Relaxed crystal structures

AsSe2 (C2), relaxed in vdW-DF3-opt2:
{"group": "C2", "cell": {"a": 15.765, "b": 3.953, "c": 11.858, "beta": 126.18}, "sites": [["As", "4c", 0.1272, 0, 0.4296], ["As", "4c", 0.1883, 0.9483, 0.0665], ["Se", "4c", 0.0347, 0.3699, 0.9327], ["Se", "4c", 0.0933, 0.4294, 0.5614], ["Se", "4c", 0.1617, 0.875, 0.8439], ["Se", "4c", 0.2024, 0.4295, 0.3455]]}

Cs2SnAs2Se6 (P-3), relaxed in vdW-DF3-opt2:
{"group": "P-3", "cell": {"a": 7.181, "c": 7.935}, "sites": [["Cs", "2d", "1/3", "2/3", 0.3891], ["Sn", "1a", 0, 0, 0], ["As", "2d", "1/3", "2/3", 0.9295], ["Se", "6g", 0.1363, 0.3328, 0.7761]]}

Na2AsSe2S (C2/m), relaxed in vdW-DF3-opt2:
{"group": "C2/m", "cell": {"a": 6.808, "b": 11.951, "c": 7.994, "beta": 107.55}, "sites": [["Na", "4g", 0, 0.1586, 0], ["Na", "4h", 0, 0.3344, 0.5], ["As", "4i", 0.4433, 0, 0.8341], ["Se", "8j", 0.2453, 0.3362, 0.2422], ["S", "4i", 0.2777, 0, 0.247]]}

Ge3As2Se6 (R-3m), relaxed in vdW-DF3-opt2:
{"group": "R-3m", "cell": {"a": 3.896, "c": 56.65}, "sites": [["Ge", "3a", 0, 0, 0], ["Ge", "6c", 0, 0, 0.2742], ["As", "6c", 0, 0, 0.452], ["Se", "6c", 0, 0, 0.0877], ["Se", "6c", 0, 0, 0.1897], ["Se", "6c", 0, 0, 0.3626]]}

Tl2SnAs2Se6 (P-3), relaxed in vdW-DF3-opt2:
{"group": "P-3", "cell": {"a": 7.042, "c": 7.305}, "sites": [["Tl", "2d", "1/3", "2/3", 0.3878], ["Sn", "1a", 0, 0, 0], ["As", "2d", "1/3", "2/3", 0.9291], ["Se", "6g", 0.1, 0.3329, 0.759]]}

Rb2SnAs2Se6 (P-3), relaxed in vdW-DF3-opt2:
{"group": "P-3", "cell": {"a": 7.123, "c": 7.634}, "sites": [["Rb", "2d", "1/3", "2/3", 0.395], ["Sn", "1a", 0, 0, 0], ["As", "2d", "1/3", "2/3", 0.9335], ["Se", "6g", 0.1132, 0.3344, 0.7716]]}

LiAsSe2 (Cc), relaxed in vdW-DF3-opt2:
{"group": "Cc", "cell": {"a": 12.318, "b": 5.476, "c": 5.536, "beta": 113.18}, "sites": [["Li", "4a", 0, 0.2383, 0], ["As", "4a", 0.2174, 0.273, 0.6728], ["Se", "4a", 0.0097, 0.2594, 0.5143], ["Se", "4a", 0.2596, 0.2651, 0.2641]]}

AsTeSe2 (P1), relaxed in vdW-DF3-opt2:
{"group": "P1", "cell": {"a": 4.443, "b": 6.392, "c": 9.071, "alpha": 84.72, "beta": 104.16, "gamma": 110.6}, "sites": [["As", "1a", 0, 0, 0], ["As", "1a", 0.4698, 0.5162, 0.7738], ["Te", "1a", 0.1844, -0.0037, 0.4413], ["Te", "1a", 0.2551, 0.6102, 0.3607], ["Se", "1a", -0.0306, 0.3736, 0.5733], ["Se", "1a", 0.1854, 0.405, -0.0145], ["Se", "1a", 0.4897, 0.9084, 0.7874], ["Se", "1a", 0.716, 1.0199, 0.1988]]}

ErAsSe (Pnma), relaxed in vdW-DF3-opt2:
{"group": "Pnma", "cell": {"a": 17.209, "b": 3.856, "c": 3.879}, "sites": [["Er", "4c", 0.1391, 0.25, 0.236], ["As", "4c", 0.0011, 0.25, 0.7223], ["Se", "4c", 0.3118, 0.25, 0.2379]]}

As2TeSe2 (C2/m), relaxed in vdW-DF3-opt2:
{"group": "C2/m", "cell": {"a": 13.978, "b": 3.878, "c": 9.415, "beta": 96.17}, "sites": [["As", "4i", 0.1186, 0, 0.4435], ["As", "4i", 0.2975, 0, 0.8619], ["Te", "4i", 0.4765, 0, 0.7215], ["Se", "4i", 0.1316, 0, 0.9652], ["Se", "4i", 0.2717, 0, 0.3358]]}

BiAsTeSe2 (R3m), relaxed in vdW-DF3-opt2:
{"group": "R3m", "cell": {"a": 4.076, "c": 28.649}, "sites": [["Bi", "3a", 0, 0, 0], ["As", "3a", 0, 0, 0.2071], ["Te", "3a", 0, 0, 0.8188], ["Se", "3a", 0, 0, 0.3912], ["Se", "3a", 0, 0, 0.5996]]}

As2TeSe6 (C2/m), relaxed in vdW-DF3-opt2:
{"group": "C2/m", "cell": {"a": 15.961, "b": 3.742, "c": 7.38, "beta": 101.93}, "sites": [["As", "4i", 0.3291, 0, 0.6609], ["Te", "2a", 0, 0, 0], ["Se", "4i", 0.1633, 0, 0.5918], ["Se", "4i", 0.1794, 0, 0.0823], ["Se", "4i", 0.4952, 0, 0.2777]]}

Bi4As2Se3 (P-3m1), relaxed in vdW-DF3-opt2:
{"group": "P-3m1", "cell": {"a": 4.2, "c": 16.489}, "sites": [["Bi", "2c", 0, 0, 0.3319], ["Bi", "2d", "1/3", "2/3", 0.1169], ["As", "2d", "1/3", "2/3", 0.7864], ["Se", "1a", 0, 0, 0], ["Se", "2d", "1/3", "2/3", 0.4262]]}
